Relaxed crystal structures

InGaTe (Imma), relaxed in HSE06:
{"group": "Imma", "cell": {"a": 4.162, "b": 4.993, "c": 16.729}, "sites": [["In", "4e", 0, 0.25, 0.1708], ["Ga", "4e", 0, 0.25, 0.9784], ["Te", "4e", 0, 0.25, 0.6313]]}

KGaTe (Imma), relaxed in HSE06:
{"group": "Imma", "cell": {"a": 4.344, "b": 4.887, "c": 21.606}, "sites": [["K", "4e", 0, 0.25, 0.1461], ["Ga", "4e", 0, 0.25, 0.978], ["Te", "4e", 0, 0.25, 0.6049]]}

MgGa2SnN4 (I-42m), relaxed in HSE06:
{"group": "I-42m", "cell": {"a": 4.639, "c": 9.316}, "sites": [["Mg", "2a", 0, 0, 0], ["Ga", "4d", 0, 0.5, 0.25], ["Sn", "2b", 0, 0, 0.5], ["N", "8i", 0.2509, 0.2509, 0.1332]]}

MgGa2SnN4 (Pmn21), relaxed in HSE06:
{"group": "Pmn2_1", "cell": {"a": 6.592, "b": 5.722, "c": 5.317}, "sites": [["Mg", "2a", 0, 0.8266, 0], ["Sn", "2a", 0, 0.17, 0.5033], ["Ga", "4b", 0.2501, 0.3379, 0.0042], ["N", "2a", 0, 0.8249, 0.3952], ["N", "2a", 0, 0.1804, 0.8925], ["N", "4b", 0.2475, 0.3461, 0.3709]]}

MgSnN2 (Pna21), relaxed in HSE06:
{"group": "Pna2_1", "cell": {"a": 5.902, "b": 6.867, "c": 5.46}, "sites": [["Mg", "4a", 0.0831, 0.6245, 0], ["Sn", "4a", 0.0832, 0.1257, 0.0029], ["N", "4a", 0.0781, 0.1212, 0.3814], ["N", "4a", 0.0859, 0.6285, 0.3857]]}
